Relaxed structures from a DFT study of S at the Σ11 (113)[1-10] symmetric tilt grain boundary in fcc Rh

They can include metastable forms and reference structures, such as a clean host or a free molecule. Learned potentials proposed many of the starting structures, and made any amorphous part.

A periodic cell (Rh168S), relaxed in r2SCAN with the first 21 atoms held:
169
Lattice="9.4061 4.4566 0 0 8.9132 0 0 0 27.7499" pbc="T T T"
Rh 1.344 3.24 0
Rh 4.031 3.24 0
Rh 6.719 3.24 0
Rh 0 7.696 0
Rh 2.687 7.696 0
Rh 5.375 7.696 0
Rh 8.062 7.696 0
Rh 0 1.211 1.266
Rh 1.344 5.667 1.266
Rh 4.031 5.668 1.266
Rh 6.719 5.668 1.266
Rh 2.687 10.124 1.266
Rh 5.375 10.124 1.266
Rh 8.062 10.124 1.266
Rh 0 1.211 26.484
Rh 1.344 5.667 26.484
Rh 4.031 5.668 26.484
Rh 6.719 5.668 26.484
Rh 2.687 10.124 26.484
Rh 5.375 10.124 26.484
Rh 8.062 10.124 26.484
Rh -0.001 3.651 2.319
Rh 2.686 3.651 2.319
Rh 5.372 3.651 2.319
Rh 1.342 8.107 2.318
Rh 4.029 8.108 2.319
Rh 6.717 8.107 2.317
Rh 8.061 12.564 2.317
Rh 1.343 1.632 3.497
Rh 0 6.089 3.498
Rh 2.687 6.089 3.498
Rh 5.374 6.089 3.498
Rh 8.061 6.089 3.496
Rh 4.031 10.545 3.497
Rh 6.719 10.545 3.496
Rh 1.343 4.057 4.632
Rh 4.03 4.057 4.632
Rh 6.718 4.056 4.628
Rh -0.001 8.513 4.628
Rh 2.686 8.514 4.63
Rh 5.373 8.513 4.628
Rh 8.061 8.513 4.627
Rh 2.685 2.033 5.772
Rh 1.342 6.492 5.775
Rh 4.028 6.492 5.775
Rh 6.713 6.49 5.771
Rh 9.403 6.49 5.771
Rh 5.373 10.947 5.771
Rh 8.063 10.946 5.771
Rh -0.001 4.468 6.915
Rh 2.686 4.468 6.916
Rh 5.373 4.468 6.915
Rh 8.062 4.468 6.912
Rh 1.343 8.923 6.914
Rh 4.029 8.923 6.914
Rh 6.716 8.924 6.912
Rh 8.052 6.901 8.043
Rh 6.728 11.357 8.043
Rh 1.338 2.441 8.052
Rh 4.035 2.441 8.052
Rh 0.001 6.903 8.059
Rh 2.687 6.899 8.061
Rh 5.372 6.903 8.059
Rh 1.339 4.874 9.204
Rh 4.033 4.874 9.205
Rh 6.722 4.881 9.197
Rh 9.401 4.876 9.197
Rh 2.686 9.325 9.192
Rh 5.377 9.333 9.197
Rh 8.056 9.338 9.197
Rh 2.686 2.826 10.299
Rh 5.388 2.851 10.309
Rh 1.336 7.298 10.346
Rh 4.035 7.298 10.347
Rh 6.719 7.313 10.338
Rh 9.389 7.308 10.308
Rh 8.058 11.769 10.337
Rh 1.338 0.804 11.495
Rh 2.686 5.306 11.462
Rh 5.41 5.295 11.497
Rh 8.061 5.3 11.521
Rh 4.034 9.717 11.495
Rh 6.717 9.757 11.521
Rh 9.368 9.751 11.497
Rh 1.255 3.171 12.546
Rh 4.116 3.171 12.546
Rh 6.729 3.278 12.597
Rh 5.391 7.745 12.584
Rh 8.048 7.734 12.597
Rh 2.684 7.761 12.584
Rh 9.386 12.201 12.584
S 2.685 4.2 13.877
Rh 6.73 5.694 13.873
Rh 9.373 5.655 13.873
Rh 1.241 5.832 13.874
Rh 4.127 5.833 13.874
Rh 2.684 10.077 13.874
Rh 5.401 10.111 13.873
Rh 8.045 10.149 13.873
Rh 1.252 3.168 15.202
Rh 4.118 3.17 15.202
Rh 6.73 3.278 15.153
Rh 5.391 7.744 15.166
Rh 8.047 7.734 15.153
Rh 2.684 7.761 15.166
Rh 9.386 12.201 15.166
Rh 8.062 5.301 16.227
Rh 6.717 9.758 16.227
Rh 1.338 0.804 16.254
Rh 2.686 5.306 16.285
Rh 5.41 5.296 16.251
Rh 4.034 9.717 16.254
Rh 9.369 9.752 16.251
Rh 2.687 2.825 17.449
Rh 5.389 2.85 17.44
Rh 1.337 7.298 17.402
Rh 4.036 7.298 17.402
Rh 6.719 7.312 17.411
Rh 9.389 7.308 17.441
Rh 8.059 11.769 17.412
Rh 1.34 4.873 18.544
Rh 4.033 4.873 18.544
Rh 6.723 4.879 18.552
Rh 9.401 4.874 18.552
Rh 2.686 9.323 18.558
Rh 5.377 9.331 18.552
Rh 8.056 9.336 18.552
Rh 1.339 2.441 19.697
Rh 4.035 2.441 19.697
Rh 0.002 6.903 19.691
Rh 2.687 6.899 19.688
Rh 5.372 6.903 19.69
Rh 8.052 6.901 19.706
Rh 6.728 11.357 19.706
Rh 0 4.468 20.834
Rh 2.686 4.467 20.834
Rh 5.373 4.468 20.834
Rh 8.062 4.468 20.837
Rh 1.343 8.923 20.836
Rh 4.03 8.923 20.836
Rh 6.716 8.924 20.837
Rh 2.685 2.032 21.977
Rh 1.343 6.491 21.975
Rh 4.028 6.491 21.974
Rh 6.714 6.489 21.979
Rh 9.403 6.489 21.979
Rh 5.374 10.946 21.979
Rh 8.063 10.945 21.979
Rh 1.343 4.058 23.117
Rh 4.03 4.058 23.117
Rh 6.718 4.057 23.121
Rh -0.001 8.514 23.121
Rh 2.686 8.515 23.119
Rh 5.373 8.514 23.121
Rh 8.061 8.514 23.122
Rh 1.342 1.632 24.253
Rh -0.001 6.088 24.252
Rh 2.687 6.089 24.252
Rh 5.373 6.088 24.253
Rh 8.06 6.088 24.254
Rh 4.03 10.545 24.254
Rh 6.718 10.545 24.254
Rh 2.685 3.65 25.431
Rh 5.372 3.65 25.432
Rh 1.342 8.106 25.432
Rh 4.029 8.106 25.432
Rh 6.717 8.106 25.433
Rh 9.405 8.107 25.431
Rh 8.06 12.562 25.433

A periodic cell (Rh167S), relaxed in r2SCAN with the first 21 atoms held:
168
Lattice="9.4061 4.4566 0 0 8.9132 0 0 0 27.7499" pbc="T T T"
Rh 1.344 3.24 0
Rh 4.031 3.24 0
Rh 6.719 3.24 0
Rh 0 7.696 0
Rh 2.687 7.696 0
Rh 5.375 7.696 0
Rh 8.062 7.696 0
Rh 0 1.211 1.266
Rh 1.344 5.667 1.266
Rh 4.031 5.668 1.266
Rh 6.719 5.668 1.266
Rh 2.687 10.124 1.266
Rh 5.375 10.124 1.266
Rh 8.062 10.124 1.266
Rh 0 1.211 26.484
Rh 1.344 5.667 26.484
Rh 4.031 5.668 26.484
Rh 6.719 5.668 26.484
Rh 2.687 10.124 26.484
Rh 5.375 10.124 26.484
Rh 8.062 10.124 26.484
Rh 2.686 3.651 2.326
Rh 5.373 3.651 2.327
Rh 1.342 8.106 2.326
Rh 4.03 8.107 2.327
Rh 6.717 8.108 2.328
Rh 9.404 8.108 2.325
Rh 8.06 12.563 2.325
Rh 1.343 1.629 3.506
Rh 2.687 6.087 3.508
Rh 5.375 6.087 3.508
Rh 8.06 6.087 3.507
Rh 4.032 10.544 3.508
Rh 6.717 10.544 3.509
Rh 9.405 10.543 3.508
Rh 1.342 4.054 4.646
Rh 4.03 4.055 4.647
Rh 6.718 4.054 4.646
Rh 2.687 8.51 4.645
Rh 5.374 8.511 4.647
Rh 8.062 8.513 4.645
Rh 9.405 12.968 4.644
Rh 2.683 2.029 5.788
Rh 1.341 6.488 5.792
Rh 4.03 6.486 5.791
Rh 6.722 6.488 5.801
Rh 9.405 6.487 5.787
Rh 5.368 10.945 5.8
Rh 8.059 10.944 5.792
Rh 2.685 4.461 6.938
Rh 5.375 4.463 6.938
Rh 8.063 4.461 6.934
Rh 1.341 8.918 6.937
Rh 4.028 8.918 6.935
Rh 6.717 8.921 6.937
Rh 9.405 8.919 6.938
Rh 1.339 2.436 8.08
Rh 4.03 2.439 8.082
Rh 2.687 6.894 8.083
Rh 5.375 6.895 8.08
Rh 8.061 6.894 8.08
Rh 6.719 11.351 8.085
Rh 9.402 11.35 8.085
Rh 0.001 0.411 9.232
Rh 1.336 4.87 9.23
Rh 4.036 4.878 9.227
Rh 6.721 4.867 9.229
Rh 2.68 9.331 9.227
Rh 5.379 9.336 9.225
Rh 8.061 9.327 9.236
Rh 2.667 2.823 10.347
Rh 5.365 2.847 10.37
Rh 1.343 7.298 10.368
Rh 4.04 7.319 10.352
Rh 6.715 7.298 10.361
Rh 9.4 7.275 10.354
Rh 8.061 11.747 10.371
Rh 2.726 5.313 11.521
Rh 5.38 5.282 11.546
Rh 8.072 5.272 11.548
Rh 4.016 9.739 11.539
Rh 1.337 0.823 11.567
Rh 6.72 9.734 11.55
Rh 9.405 9.689 11.568
Rh 3.984 3.234 12.619
Rh 6.702 3.26 12.612
Rh 2.703 7.732 12.612
Rh 5.376 7.722 12.609
Rh 8.036 7.675 12.612
Rh 9.395 12.173 12.614
S 1.532 3.746 12.714
Rh 9.38 5.635 13.877
Rh 4.05 5.686 13.893
Rh 6.709 5.671 13.88
Rh 1.347 5.76 13.893
Rh 2.705 10.075 13.888
Rh 5.371 10.142 13.877
Rh 8.043 10.127 13.881
Rh 1.339 3.223 14.98
Rh 6.716 3.255 15.147
Rh 5.374 7.716 15.147
Rh 8.061 7.707 15.136
Rh 4.032 3.253 15.152
Rh 2.695 7.719 15.158
Rh 9.391 12.171 15.157
Rh 1.339 0.829 16.186
Rh 2.687 5.271 16.202
Rh 5.375 5.272 16.208
Rh 8.059 5.28 16.217
Rh 4.032 9.735 16.219
Rh 6.718 9.727 16.204
Rh 9.405 9.726 16.198
Rh 0.009 2.84 17.369
Rh 2.673 2.838 17.373
Rh 5.375 2.833 17.387
Rh 1.341 7.29 17.382
Rh 4.03 7.291 17.388
Rh 6.718 7.291 17.384
Rh 8.061 11.747 17.388
Rh 0.001 0.413 18.519
Rh 1.342 4.867 18.517
Rh 4.027 4.865 18.518
Rh 6.719 4.865 18.525
Rh 2.683 9.325 18.52
Rh 5.374 9.321 18.526
Rh 8.065 9.322 18.516
Rh 1.342 2.439 19.658
Rh 4.027 2.438 19.662
Rh 0 6.895 19.668
Rh 2.686 6.894 19.668
Rh 5.374 6.892 19.667
Rh 8.065 6.894 19.663
Rh 6.718 11.348 19.669
Rh 2.685 4.461 20.812
Rh 5.373 4.46 20.812
Rh 8.062 4.46 20.815
Rh 1.342 8.918 20.812
Rh 4.029 8.917 20.814
Rh 6.718 8.916 20.812
Rh 9.404 8.918 20.812
Rh 0 2.028 21.958
Rh 2.683 2.028 21.957
Rh 1.341 6.484 21.959
Rh 4.03 6.484 21.959
Rh 6.72 6.485 21.956
Rh 5.37 10.942 21.956
Rh 8.059 10.941 21.96
Rh 1.342 4.054 23.103
Rh 4.029 4.055 23.103
Rh 6.717 4.053 23.103
Rh 2.686 8.511 23.104
Rh 5.373 8.51 23.104
Rh 8.061 8.511 23.104
Rh 9.405 12.967 23.105
Rh 1.342 1.629 24.243
Rh -0.001 6.085 24.244
Rh 2.686 6.086 24.244
Rh 5.374 6.085 24.243
Rh 8.061 6.086 24.243
Rh 4.03 10.543 24.243
Rh 6.717 10.542 24.243
Rh 2.686 3.649 25.424
Rh 5.373 3.649 25.424
Rh 1.342 8.106 25.424
Rh 4.029 8.106 25.423
Rh 6.716 8.106 25.424
Rh 9.404 8.105 25.424
Rh 8.06 12.562 25.424

A periodic cell (Rh167S), relaxed in r2SCAN with the first 21 atoms held:
168
Lattice="9.4061 4.4566 0 0 8.9132 0 0 0 27.7499" pbc="T T T"
Rh 1.344 3.24 0
Rh 4.031 3.24 0
Rh 6.719 3.24 0
Rh 0 7.696 0
Rh 2.687 7.696 0
Rh 5.375 7.696 0
Rh 8.062 7.696 0
Rh 0 1.211 1.266
Rh 1.344 5.667 1.266
Rh 4.031 5.668 1.266
Rh 6.719 5.668 1.266
Rh 2.687 10.124 1.266
Rh 5.375 10.124 1.266
Rh 8.062 10.124 1.266
Rh 0 1.211 26.484
Rh 1.344 5.667 26.484
Rh 4.031 5.668 26.484
Rh 6.719 5.668 26.484
Rh 2.687 10.124 26.484
Rh 5.375 10.124 26.484
Rh 8.062 10.124 26.484
Rh 2.686 3.65 2.324
Rh 5.375 3.651 2.325
Rh 1.342 8.107 2.322
Rh 4.031 8.107 2.323
Rh 6.716 8.108 2.326
Rh 9.404 8.106 2.324
Rh 8.06 12.564 2.323
Rh 1.343 1.629 3.505
Rh -0.001 6.086 3.502
Rh 2.687 6.086 3.502
Rh 5.375 6.087 3.503
Rh 8.062 6.088 3.504
Rh 4.03 10.544 3.504
Rh 6.717 10.543 3.503
Rh 1.343 4.054 4.643
Rh 4.031 4.054 4.641
Rh 6.723 4.057 4.649
Rh 0 8.511 4.639
Rh 2.685 8.51 4.639
Rh 5.368 8.513 4.65
Rh 8.06 8.511 4.641
Rh 2.686 2.031 5.787
Rh 1.342 6.485 5.785
Rh 4.027 6.487 5.781
Rh 6.715 6.488 5.786
Rh 9.405 6.488 5.787
Rh 5.374 10.945 5.786
Rh 8.063 10.943 5.781
Rh 2.688 4.462 6.93
Rh 5.373 4.463 6.93
Rh 8.058 4.463 6.925
Rh 1.342 8.921 6.93
Rh 4.034 8.92 6.925
Rh 6.717 8.92 6.93
Rh 9.403 8.919 6.93
Rh 1.343 2.442 8.091
Rh 4.035 2.439 8.076
Rh 0.002 6.899 8.068
Rh 2.685 6.899 8.069
Rh 5.371 6.887 8.081
Rh 8.058 6.896 8.075
Rh 6.722 11.344 8.08
Rh 0.006 0.421 9.213
Rh 1.343 4.869 9.224
Rh 4.029 4.877 9.221
Rh 6.719 4.874 9.22
Rh 2.679 9.334 9.214
Rh 5.372 9.331 9.22
Rh 8.062 9.333 9.221
Rh 2.693 2.84 10.345
Rh 1.342 7.283 10.327
Rh 4.017 7.309 10.347
Rh 9.398 7.297 10.345
Rh 8.072 11.766 10.347
Rh 5.378 2.844 10.361
Rh 6.713 7.301 10.36
Rh 5.367 5.28 11.547
Rh 8.046 5.288 11.511
Rh 4.046 9.745 11.511
Rh 6.724 9.737 11.547
Rh 2.688 5.271 11.553
Rh 9.402 9.726 11.552
S 1.338 0.639 12.232
Rh 1.341 3.224 12.569
Rh 4.029 3.254 12.596
Rh 6.723 3.259 12.606
Rh 2.703 7.705 12.591
Rh 5.366 7.715 12.606
Rh 8.06 7.711 12.596
Rh 9.385 12.159 12.592
Rh 1.34 5.676 13.88
Rh 4.037 5.671 13.885
Rh 6.711 5.689 13.884
Rh 9.35 5.713 13.931
Rh 5.376 10.146 13.883
Rh 8.049 10.126 13.886
Rh 2.736 10.169 13.93
Rh 4.037 3.266 15.146
Rh 6.717 3.263 15.142
Rh 5.37 7.72 15.142
Rh 8.051 7.721 15.148
Rh 1.341 3.275 15.155
Rh 2.687 7.702 15.152
Rh 9.4 12.158 15.152
Rh 1.343 0.81 16.227
Rh 2.687 5.274 16.202
Rh 5.377 5.285 16.214
Rh 8.049 5.271 16.232
Rh 4.041 9.729 16.231
Rh 6.714 9.742 16.213
Rh 9.403 9.73 16.202
Rh 2.686 2.839 17.388
Rh 5.374 2.845 17.39
Rh 1.342 7.291 17.39
Rh 4.03 7.296 17.391
Rh 6.716 7.301 17.391
Rh 9.404 7.295 17.389
Rh 8.059 11.753 17.391
Rh 1.342 4.872 18.527
Rh 4.029 4.871 18.529
Rh 6.713 4.873 18.536
Rh 9.403 4.869 18.529
Rh 2.687 9.326 18.529
Rh 5.378 9.329 18.535
Rh 8.062 9.327 18.529
Rh 1.343 2.441 19.672
Rh 4.03 2.439 19.672
Rh 0 6.897 19.673
Rh 2.686 6.897 19.673
Rh 5.373 6.897 19.674
Rh 8.062 6.896 19.672
Rh 6.718 11.354 19.674
Rh 2.686 4.464 20.818
Rh 5.373 4.463 20.818
Rh 8.061 4.463 20.821
Rh 1.342 8.921 20.819
Rh 4.029 8.92 20.82
Rh 6.717 8.921 20.818
Rh 9.405 8.921 20.818
Rh 2.684 2.03 21.963
Rh 1.341 6.487 21.963
Rh 4.028 6.486 21.964
Rh 6.717 6.487 21.964
Rh 9.404 6.487 21.963
Rh 5.372 10.944 21.964
Rh 8.06 10.943 21.964
Rh 1.342 4.056 23.108
Rh 4.029 4.056 23.108
Rh 6.716 4.056 23.108
Rh 2.686 8.512 23.108
Rh 5.375 8.512 23.108
Rh 8.062 8.512 23.108
Rh 9.404 12.969 23.108
Rh 1.342 1.631 24.246
Rh 2.686 6.087 24.246
Rh 5.373 6.087 24.246
Rh 8.061 6.087 24.246
Rh 4.03 10.543 24.246
Rh 6.718 10.544 24.246
Rh 9.405 10.543 24.246
Rh 2.686 3.649 25.427
Rh 5.373 3.65 25.427
Rh 1.342 8.106 25.427
Rh 4.029 8.106 25.427
Rh 6.716 8.106 25.427
Rh 9.404 8.105 25.427
Rh 8.06 12.563 25.427

A periodic cell (Rh167S), relaxed in r2SCAN with the first 21 atoms held:
168
Lattice="9.4061 4.4566 0 0 8.9132 0 0 0 27.7499" pbc="T T T"
Rh 1.344 3.24 0
Rh 4.031 3.24 0
Rh 6.719 3.24 0
Rh 0 7.696 0
Rh 2.687 7.696 0
Rh 5.375 7.696 0
Rh 8.062 7.696 0
Rh 0 1.211 1.266
Rh 1.344 5.667 1.266
Rh 4.031 5.668 1.266
Rh 6.719 5.668 1.266
Rh 2.687 10.124 1.266
Rh 5.375 10.124 1.266
Rh 8.062 10.124 1.266
Rh 0 1.211 26.484
Rh 1.344 5.667 26.484
Rh 4.031 5.668 26.484
Rh 6.719 5.668 26.484
Rh 2.687 10.124 26.484
Rh 5.375 10.124 26.484
Rh 8.062 10.124 26.484
Rh 2.686 3.65 2.324
Rh 5.373 3.65 2.322
Rh 1.342 8.106 2.324
Rh 4.03 8.106 2.324
Rh 6.718 8.107 2.326
Rh 9.405 8.106 2.323
Rh 8.06 12.563 2.326
Rh 1.344 1.629 3.505
Rh 2.687 6.085 3.506
Rh 5.375 6.085 3.505
Rh 8.063 6.087 3.506
Rh 4.03 10.542 3.505
Rh 6.717 10.543 3.506
Rh 9.405 10.541 3.506
Rh 1.342 4.053 4.644
Rh 4.031 4.053 4.644
Rh 6.719 4.054 4.644
Rh 2.686 8.509 4.643
Rh 5.374 8.509 4.642
Rh 8.061 8.51 4.645
Rh 9.404 12.966 4.642
Rh 0 2.029 5.788
Rh 2.686 2.028 5.789
Rh 1.342 6.484 5.787
Rh 4.029 6.483 5.787
Rh 6.719 6.484 5.787
Rh 5.373 10.941 5.789
Rh 8.06 10.943 5.788
Rh -0.001 4.461 6.935
Rh 2.687 4.458 6.935
Rh 5.375 4.459 6.933
Rh 8.067 4.463 6.942
Rh 1.344 8.917 6.932
Rh 4.028 8.917 6.931
Rh 6.717 8.918 6.934
Rh 1.342 2.437 8.08
Rh 4.032 2.435 8.081
Rh 0 6.893 8.074
Rh 2.685 6.894 8.078
Rh 5.375 6.892 8.071
Rh 8.062 6.896 8.079
Rh 6.719 11.351 8.08
Rh 1.338 4.868 9.225
Rh 4.031 4.866 9.222
Rh 6.719 4.865 9.223
Rh 9.402 4.869 9.221
Rh 2.688 9.328 9.226
Rh 5.382 9.322 9.213
Rh 8.061 9.323 9.225
Rh 4.033 7.287 10.344
Rh 2.678 2.829 10.376
Rh 5.373 2.834 10.368
Rh 1.341 7.292 10.357
Rh 6.716 7.284 10.364
Rh 9.402 7.295 10.371
Rh 8.064 11.743 10.37
Rh 1.317 0.83 11.538
Rh 2.684 5.253 11.528
Rh 5.381 5.278 11.532
Rh 8.063 5.275 11.546
Rh 4.036 9.742 11.514
Rh 6.723 9.731 11.539
Rh 9.398 9.739 11.546
Rh 1.342 3.273 12.621
Rh 4.021 3.298 12.612
Rh 6.71 3.252 12.61
Rh 2.686 7.675 12.574
Rh 5.388 7.696 12.6
Rh 8.061 7.714 12.61
Rh 9.401 12.179 12.611
S 3.063 9.586 13.81
Rh 1.343 5.687 13.874
Rh 4.038 5.68 13.874
Rh 6.718 5.676 13.875
Rh 9.401 5.697 13.878
Rh 5.318 10.122 13.881
Rh 8.054 10.138 13.874
Rh 1.344 3.274 15.132
Rh 4.019 3.298 15.142
Rh 6.71 3.256 15.141
Rh 8.06 7.717 15.141
Rh 9.404 12.185 15.14
Rh 2.688 7.712 15.164
Rh 5.381 7.704 15.153
Rh 1.316 0.838 16.221
Rh 2.684 5.268 16.214
Rh 5.381 5.284 16.217
Rh 8.062 5.281 16.205
Rh 4.039 9.749 16.245
Rh 6.723 9.736 16.21
Rh 9.398 9.745 16.203
Rh 2.678 2.837 17.373
Rh 5.373 2.842 17.382
Rh 1.343 7.299 17.388
Rh 4.031 7.294 17.4
Rh 6.715 7.289 17.385
Rh 9.402 7.301 17.38
Rh 8.065 11.747 17.379
Rh 1.338 4.873 18.524
Rh 4.03 4.87 18.527
Rh 6.718 4.87 18.527
Rh 9.4 4.872 18.532
Rh 2.686 9.332 18.525
Rh 5.38 9.327 18.535
Rh 8.06 9.328 18.525
Rh 1.341 2.442 19.67
Rh 4.03 2.441 19.669
Rh 0 6.898 19.675
Rh 2.684 6.899 19.671
Rh 5.372 6.897 19.678
Rh 8.06 6.901 19.671
Rh 6.719 11.357 19.67
Rh 2.686 4.463 20.815
Rh 5.375 4.463 20.816
Rh 8.066 4.467 20.808
Rh 1.343 8.921 20.819
Rh 4.027 8.921 20.819
Rh 6.714 8.923 20.813
Rh 9.404 8.921 20.815
Rh 2.685 2.031 21.962
Rh 1.342 6.487 21.963
Rh 4.028 6.486 21.962
Rh 6.717 6.487 21.963
Rh 9.405 6.489 21.962
Rh 5.372 10.945 21.961
Rh 8.059 10.945 21.962
Rh 1.341 4.056 23.106
Rh 4.03 4.056 23.106
Rh 6.718 4.057 23.106
Rh 2.686 8.513 23.107
Rh 5.374 8.513 23.107
Rh 8.06 8.514 23.105
Rh 9.403 12.97 23.108
Rh 1.343 1.631 24.245
Rh 2.686 6.087 24.244
Rh 5.375 6.087 24.245
Rh 8.062 6.089 24.244
Rh 4.03 10.544 24.246
Rh 6.717 10.545 24.244
Rh 9.404 10.543 24.244
Rh 5.372 3.65 25.428
Rh 2.686 3.65 25.426
Rh 1.341 8.106 25.426
Rh 4.03 8.106 25.426
Rh 6.717 8.106 25.424
Rh 9.405 8.106 25.428
Rh 8.06 12.563 25.425

A periodic cell (Rh167S), relaxed in r2SCAN with the first 21 atoms held:
168
Lattice="9.4061 4.4566 0 0 8.9132 0 0 0 27.7499" pbc="T T T"
Rh 1.344 3.24 0
Rh 4.031 3.24 0
Rh 6.719 3.24 0
Rh 0 7.696 0
Rh 2.687 7.696 0
Rh 5.375 7.696 0
Rh 8.062 7.696 0
Rh 0 1.211 1.266
Rh 1.344 5.667 1.266
Rh 4.031 5.668 1.266
Rh 6.719 5.668 1.266
Rh 2.687 10.124 1.266
Rh 5.375 10.124 1.266
Rh 8.062 10.124 1.266
Rh 0 1.211 26.484
Rh 1.344 5.667 26.484
Rh 4.031 5.668 26.484
Rh 6.719 5.668 26.484
Rh 2.687 10.124 26.484
Rh 5.375 10.124 26.484
Rh 8.062 10.124 26.484
Rh -0.001 3.652 2.323
Rh 2.686 3.651 2.325
Rh 5.373 3.652 2.323
Rh 1.342 8.107 2.322
Rh 4.029 8.107 2.322
Rh 6.718 8.108 2.323
Rh 8.06 12.565 2.323
Rh 1.344 1.633 3.503
Rh 2.687 6.088 3.506
Rh 5.375 6.088 3.505
Rh 8.07 6.091 3.513
Rh 4.03 10.546 3.503
Rh 6.71 10.547 3.513
Rh 9.404 10.545 3.504
Rh 1.343 4.058 4.644
Rh 4.03 4.058 4.644
Rh 6.719 4.059 4.642
Rh 0.003 8.513 4.637
Rh 2.687 8.512 4.642
Rh 5.371 8.514 4.637
Rh 8.06 8.516 4.642
Rh 2.685 2.037 5.786
Rh 1.341 6.49 5.786
Rh 4.03 6.49 5.786
Rh 6.716 6.49 5.785
Rh 9.401 6.49 5.782
Rh 5.377 10.947 5.782
Rh 8.062 10.946 5.785
Rh 5.376 4.469 6.934
Rh 8.068 4.459 6.936
Rh 1.348 8.928 6.929
Rh 4.025 8.928 6.93
Rh 6.711 8.916 6.936
Rh 9.403 8.926 6.934
Rh 2.687 4.471 6.951
Rh 1.342 2.451 8.069
Rh 4.032 2.451 8.07
Rh 0 6.907 8.073
Rh 2.687 6.898 8.083
Rh 5.373 6.907 8.073
Rh 8.061 6.902 8.072
Rh 6.719 11.358 8.072
Rh 0.006 0.432 9.212
Rh 1.346 4.879 9.216
Rh 4.027 4.879 9.215
Rh 6.72 4.874 9.22
Rh 2.686 9.343 9.205
Rh 5.367 9.345 9.212
Rh 8.06 9.331 9.22
Rh 5.387 2.854 10.337
Rh 9.39 7.31 10.337
Rh 1.334 7.298 10.367
Rh 4.037 7.299 10.367
Rh 6.71 7.297 10.362
Rh 8.067 11.753 10.362
S 2.679 2.565 10.894
Rh 1.32 0.792 11.549
Rh 2.686 5.301 11.525
Rh 5.374 5.271 11.523
Rh 4.051 9.707 11.548
Rh 9.404 9.728 11.524
Rh 8.061 5.264 11.551
Rh 6.716 9.721 11.551
Rh 6.717 3.246 12.607
Rh 1.313 3.273 12.623
Rh 4.055 3.273 12.62
Rh 2.685 7.696 12.623
Rh 5.383 7.687 12.619
Rh 8.058 7.702 12.608
Rh 9.392 12.142 12.62
Rh 1.337 5.673 13.878
Rh 4.031 5.673 13.878
Rh 6.714 5.669 13.878
Rh 9.395 5.672 13.888
Rh 2.684 10.114 13.898
Rh 5.378 10.129 13.887
Rh 8.059 10.124 13.878
Rh 6.716 3.249 15.145
Rh 2.684 7.704 15.148
Rh 5.373 7.704 15.145
Rh 8.059 7.706 15.145
Rh 9.401 12.16 15.145
Rh 1.342 3.244 15.161
Rh 4.027 3.244 15.159
Rh 1.34 0.809 16.209
Rh 2.686 5.266 16.204
Rh 5.375 5.267 16.206
Rh 8.06 5.266 16.205
Rh 4.031 9.722 16.209
Rh 6.718 9.723 16.205
Rh 9.402 9.724 16.207
Rh 2.685 2.828 17.397
Rh 5.373 2.829 17.387
Rh 1.341 7.285 17.386
Rh 4.03 7.285 17.386
Rh 6.717 7.286 17.386
Rh 9.403 7.286 17.387
Rh 8.059 11.743 17.386
Rh 1.342 4.864 18.526
Rh 4.03 4.864 18.526
Rh 6.716 4.862 18.526
Rh 9.403 4.862 18.525
Rh 2.686 9.318 18.528
Rh 5.374 9.319 18.525
Rh 8.061 9.319 18.526
Rh 1.342 2.433 19.669
Rh 4.03 2.433 19.669
Rh 2.687 6.89 19.67
Rh 5.374 6.89 19.671
Rh 8.061 6.889 19.671
Rh 6.717 11.346 19.671
Rh 9.405 11.346 19.671
Rh 2.686 4.457 20.816
Rh 5.373 4.457 20.816
Rh 8.06 4.457 20.816
Rh 1.341 8.913 20.817
Rh 4.03 8.914 20.817
Rh 6.717 8.914 20.816
Rh 9.404 8.914 20.816
Rh 2.685 2.025 21.962
Rh 1.341 6.482 21.961
Rh 4.029 6.482 21.961
Rh 6.716 6.482 21.962
Rh 9.403 6.481 21.962
Rh 5.373 10.938 21.962
Rh 8.06 10.938 21.962
Rh 1.342 4.052 23.106
Rh 4.03 4.052 23.106
Rh 6.717 4.052 23.107
Rh 2.686 8.509 23.106
Rh 5.373 8.509 23.106
Rh 8.061 8.508 23.107
Rh 9.404 12.965 23.106
Rh 1.342 1.628 24.245
Rh 2.686 6.084 24.245
Rh 5.373 6.084 24.245
Rh 8.061 6.084 24.246
Rh 4.03 10.541 24.245
Rh 6.718 10.54 24.246
Rh 9.405 10.541 24.245
Rh 2.685 3.648 25.426
Rh 5.372 3.648 25.426
Rh 1.342 8.105 25.425
Rh 4.029 8.105 25.425
Rh 6.716 8.105 25.426
Rh 9.404 8.105 25.425
Rh 8.06 12.561 25.426
